Relaxed structures: NaSrAlH6

Shear strain was applied to NaSrAlH6 between [001] and [110]. The strain is the decrease of the right angle between them, in hundredths of a radian. Only the atoms relaxed in the strained cells.

NaSrAlH6 (F-43m), relaxed in PBEsol (our DFT code):
{"group": "F-43m", "cell": {"a": 7.308}, "sites": [["Al", "4d", 0.25, 0.25, 0.75], ["H", "24g", 0.011, 0.25, 0.75], ["Na", "4a", 0, 0, 0], ["Sr", "4b", 0, 0, 0.5]]}

NaSrAlH6 (F-43m), relaxed in r2SCAN+D4 (our DFT code):
{"group": "F-43m", "cell": {"a": 7.357}, "sites": [["Al", "4c", 0.25, 0.25, 0.25], ["H", "24g", 0.0148, 0.25, 0.25], ["Na", "4a", 0, 0, 0], ["Sr", "4b", 0, 0, 0.5]]}

NaSrAlH6 (F-43m), relaxed in OFR2 (VASP):
{"group": "F-43m", "cell": {"a": 7.32}, "sites": [["Al", "4c", 0.25, 0.25, 0.25], ["H", "24g", 0.0131, 0.25, 0.25], ["Na", "4a", 0, 0, 0], ["Sr", "4b", 0, 0, 0.5]]}

NaSrAlH6 (F-43m), relaxed in r2SCANh (our DFT code):
{"group": "F-43m", "cell": {"a": 7.384}, "sites": [["Al", "4c", 0.25, 0.25, 0.25], ["H", "24g", 0.0157, 0.25, 0.25], ["Na", "4a", 0, 0, 0], ["Sr", "4b", 0, 0, 0.5]]}

NaSrAlH6 (F-43m), relaxed in HSE06 (VASP):
{"group": "F-43m", "cell": {"a": 7.393}, "sites": [["Al", "4d", 0.25, 0.25, 0.75], ["H", "24g", 0.0151, 0.25, 0.75], ["Na", "4a", 0, 0, 0], ["Sr", "4b", 0, 0, 0.5]]}

NaSrAlH6 (F-43m), +1.5% shear strain between [001] and [110], relaxed in r2SCAN (our DFT code):
{"group": "Cm", "cell": {"a": 8.989, "b": 5.226, "c": 5.227, "beta": 124.69}, "sites": [["Al", "2a", 0.25, 0.5, 0.2495], ["H", "2a", 0.0156, 0.5, 0.0177], ["H", "2a", 0.4844, 0.5, 0.4822], ["H", "4b", 0.2491, 0.2658, 0.4833], ["H", "4b", 0.2508, 0.2654, 0.0163], ["Na", "2a", 0.0001, 0, 0.9994], ["Sr", "2a", 0.5, 0, 0.502]]}

NaSrAlH6 (F-43m), +1.5% shear strain between [001] and [110], relaxed in PBEsol (our DFT code):
{"group": "Cm", "cell": {"a": 8.887, "b": 5.167, "c": 5.167, "beta": 124.69}, "sites": [["Al", "2a", 0.25, 0.5, 0.2495], ["H", "2a", 0.0109, 0.5, 0.013], ["H", "2a", 0.489, 0.5, 0.4872], ["H", "4b", 0.249, 0.2612, 0.4879], ["H", "4b", 0.251, 0.2607, 0.0118], ["Na", "2a", 0.0001, 0, 0.999], ["Sr", "2a", 0.5, 0, 0.5019]]}

NaSrAlH6 (F-43m), +1.5% shear strain between [001] and [110], relaxed in r2SCAN+D4 (our DFT code):
{"group": "Cm", "cell": {"a": 8.947, "b": 5.202, "c": 5.203, "beta": 124.69}, "sites": [["Al", "2a", 0.25, 0.5, 0.2495], ["H", "2a", 0.0148, 0.5, 0.0168], ["H", "2a", 0.4852, 0.5, 0.4832], ["H", "4b", 0.2491, 0.265, 0.4841], ["H", "4b", 0.2509, 0.2646, 0.0155], ["Na", "2a", 0.0001, 0, 0.9992], ["Sr", "2a", 0.5, 0, 0.5021]]}

NaSrAlH6 (F-43m), +1.5% shear strain between [001] and [110], relaxed in r2SCANh (our DFT code):
{"group": "Cm", "cell": {"a": 8.98, "b": 5.222, "c": 5.222, "beta": 124.69}, "sites": [["Al", "2a", 0.25, 0.5, 0.2495], ["H", "2a", 0.0157, 0.5, 0.0178], ["H", "2a", 0.4843, 0.5, 0.4822], ["H", "4b", 0.2491, 0.2659, 0.4833], ["H", "4b", 0.2508, 0.2655, 0.0163], ["Na", "2a", 0.0001, 0, 0.9995], ["Sr", "2a", 0.5, 0, 0.502]]}

NaSrAlH6 (F-43m), +1.5% shear strain between [001] and [110], relaxed in HSE06 (VASP):
{"group": "Cm", "cell": {"a": 8.99, "b": 5.227, "c": 5.227, "beta": 124.69}, "sites": [["Al", "2a", 0.25, 0.5, 0.2495], ["H", "2a", 0.0151, 0.5, 0.0172], ["H", "2a", 0.4849, 0.5, 0.4827], ["H", "4b", 0.2491, 0.2653, 0.4838], ["H", "4b", 0.2509, 0.2649, 0.0158], ["Na", "2a", 0.0001, 0, 0.9995], ["Sr", "2a", 0.5, 0, 0.5019]]}

NaSrAlH6 (F-43m), +3% shear strain between [001] and [110], relaxed in r2SCAN (our DFT code):
{"group": "Cm", "cell": {"a": 8.925, "b": 5.226, "c": 5.227, "beta": 124.11}, "sites": [["Al", "2a", 0.25, 0.5, 0.2489], ["H", "2a", 0.0156, 0.5, 0.0196], ["H", "2a", 0.4844, 0.5, 0.4803], ["H", "4b", 0.2481, 0.266, 0.4821], ["H", "4b", 0.2517, 0.2652, 0.0169], ["Na", "2a", 0.0004, 0, 0.9991], ["Sr", "2a", 0.4999, 0, 0.504]]}

NaSrAlH6 (F-43m), +3% shear strain between [001] and [110], relaxed in PBEsol (our DFT code):
{"group": "Cm", "cell": {"a": 8.824, "b": 5.167, "c": 5.168, "beta": 124.11}, "sites": [["Al", "2a", 0.25, 0.5, 0.2491], ["H", "2a", 0.0109, 0.5, 0.015], ["H", "2a", 0.489, 0.5, 0.4854], ["H", "4b", 0.2479, 0.2614, 0.4867], ["H", "4b", 0.252, 0.2605, 0.0126], ["Na", "2a", 0.0003, 0, 0.998], ["Sr", "2a", 0.4999, 0, 0.5038]]}

NaSrAlH6 (F-43m), +3% shear strain between [001] and [110], relaxed in r2SCAN+D4 (our DFT code):
{"group": "Cm", "cell": {"a": 8.883, "b": 5.202, "c": 5.203, "beta": 124.11}, "sites": [["Al", "2a", 0.25, 0.5, 0.249], ["H", "2a", 0.0148, 0.5, 0.0187], ["H", "2a", 0.4852, 0.5, 0.4814], ["H", "4b", 0.2481, 0.2652, 0.483], ["H", "4b", 0.2518, 0.2644, 0.0162], ["Na", "2a", 0.0004, 0, 0.9987], ["Sr", "2a", 0.4999, 0, 0.5041]]}

NaSrAlH6 (F-43m), +3% shear strain between [001] and [110], relaxed in OFR2 (VASP):
{"group": "Cm", "cell": {"a": 8.839, "b": 5.176, "c": 5.177, "beta": 124.11}, "sites": [["Al", "2a", 0.25, 0.5, 0.249], ["H", "2a", 0.013, 0.5, 0.0168], ["H", "2a", 0.4869, 0.5, 0.4835], ["H", "4b", 0.248, 0.2635, 0.4846], ["H", "4b", 0.2519, 0.2626, 0.0146], ["Na", "2a", 0.0003, 0, 0.9982], ["Sr", "2a", 0.4999, 0, 0.504]]}

NaSrAlH6 (F-43m), +3% shear strain between [001] and [110], relaxed in r2SCANh (our DFT code):
{"group": "Cm", "cell": {"a": 8.916, "b": 5.222, "c": 5.222, "beta": 124.11}, "sites": [["Al", "2a", 0.25, 0.5, 0.2489], ["H", "2a", 0.0156, 0.5, 0.0196], ["H", "2a", 0.4843, 0.5, 0.4803], ["H", "4b", 0.2481, 0.2661, 0.482], ["H", "4b", 0.2517, 0.2653, 0.017], ["Na", "2a", 0.0004, 0, 0.9992], ["Sr", "2a", 0.4999, 0, 0.504]]}

NaSrAlH6 (F-43m), +3% shear strain between [001] and [110], relaxed in HSE06 (VASP):
{"group": "Cm", "cell": {"a": 8.926, "b": 5.227, "c": 5.228, "beta": 124.11}, "sites": [["Al", "2a", 0.25, 0.5, 0.2489], ["H", "2a", 0.0151, 0.5, 0.0191], ["H", "2a", 0.4848, 0.5, 0.4808], ["H", "4b", 0.2481, 0.2656, 0.4826], ["H", "4b", 0.2518, 0.2647, 0.0165], ["Na", "2a", 0.0004, 0, 0.9993], ["Sr", "2a", 0.4999, 0, 0.5038]]}

NaSrAlH6 (F-43m), +4.5% shear strain between [001] and [110], relaxed in r2SCAN (our DFT code):
{"group": "Cm", "cell": {"a": 8.861, "b": 5.226, "c": 5.228, "beta": 123.54}, "sites": [["Al", "2a", 0.2499, 0.5, 0.2484], ["H", "2a", 0.0155, 0.5, 0.0212], ["H", "2a", 0.4843, 0.5, 0.4786], ["H", "4b", 0.247, 0.2662, 0.4808], ["H", "4b", 0.2527, 0.265, 0.0176], ["Na", "2a", 0.001, 0, 0.999], ["Sr", "2a", 0.4998, 0, 0.5059]]}

NaSrAlH6 (F-43m), +4.5% shear strain between [001] and [110], relaxed in PBEsol (our DFT code):
{"group": "Cm", "cell": {"a": 8.76, "b": 5.167, "c": 5.169, "beta": 123.54}, "sites": [["Al", "2a", 0.25, 0.5, 0.2486], ["H", "2a", 0.0109, 0.5, 0.0169], ["H", "2a", 0.489, 0.5, 0.4837], ["H", "4b", 0.2468, 0.2616, 0.4854], ["H", "4b", 0.253, 0.2603, 0.0135], ["Na", "2a", 0.0007, 0, 0.9973], ["Sr", "2a", 0.4997, 0, 0.5056]]}

NaSrAlH6 (F-43m), +4.5% shear strain between [001] and [110], relaxed in r2SCAN+D4 (our DFT code):
{"group": "Cm", "cell": {"a": 8.82, "b": 5.202, "c": 5.204, "beta": 123.54}, "sites": [["Al", "2a", 0.2499, 0.5, 0.2484], ["H", "2a", 0.0147, 0.5, 0.0203], ["H", "2a", 0.4851, 0.5, 0.4797], ["H", "4b", 0.247, 0.2654, 0.4816], ["H", "4b", 0.2528, 0.2642, 0.0169], ["Na", "2a", 0.0009, 0, 0.9984], ["Sr", "2a", 0.4998, 0, 0.5061]]}

NaSrAlH6 (F-43m), +4.5% shear strain between [001] and [110], relaxed in OFR2 (VASP):
{"group": "Cm", "cell": {"a": 8.776, "b": 5.176, "c": 5.178, "beta": 123.54}, "sites": [["Al", "2a", 0.25, 0.5, 0.2487], ["H", "2a", 0.013, 0.5, 0.0187], ["H", "2a", 0.4869, 0.5, 0.4824], ["H", "4b", 0.2469, 0.2638, 0.4837], ["H", "4b", 0.2528, 0.2624, 0.0156], ["Na", "2a", 0.0008, 0, 0.9956], ["Sr", "2a", 0.4998, 0, 0.506]]}

NaSrAlH6 (F-43m), +4.5% shear strain between [001] and [110], relaxed in r2SCANh (our DFT code):
{"group": "Cm", "cell": {"a": 8.852, "b": 5.222, "c": 5.223, "beta": 123.54}, "sites": [["Al", "2a", 0.2499, 0.5, 0.2483], ["H", "2a", 0.0156, 0.5, 0.0212], ["H", "2a", 0.4842, 0.5, 0.4786], ["H", "4b", 0.247, 0.2663, 0.4807], ["H", "4b", 0.2527, 0.2651, 0.0177], ["Na", "2a", 0.001, 0, 0.9992], ["Sr", "2a", 0.4998, 0, 0.5059]]}

NaSrAlH6 (F-43m), +4.5% shear strain between [001] and [110], relaxed in HSE06 (VASP):
{"group": "Cm", "cell": {"a": 8.862, "b": 5.227, "c": 5.229, "beta": 123.54}, "sites": [["Al", "2a", 0.2499, 0.5, 0.2483], ["H", "2a", 0.015, 0.5, 0.0208], ["H", "2a", 0.4848, 0.5, 0.4791], ["H", "4b", 0.2469, 0.2657, 0.4811], ["H", "4b", 0.2528, 0.2645, 0.0172], ["Na", "2a", 0.001, 0, 0.9995], ["Sr", "2a", 0.4998, 0, 0.5056]]}
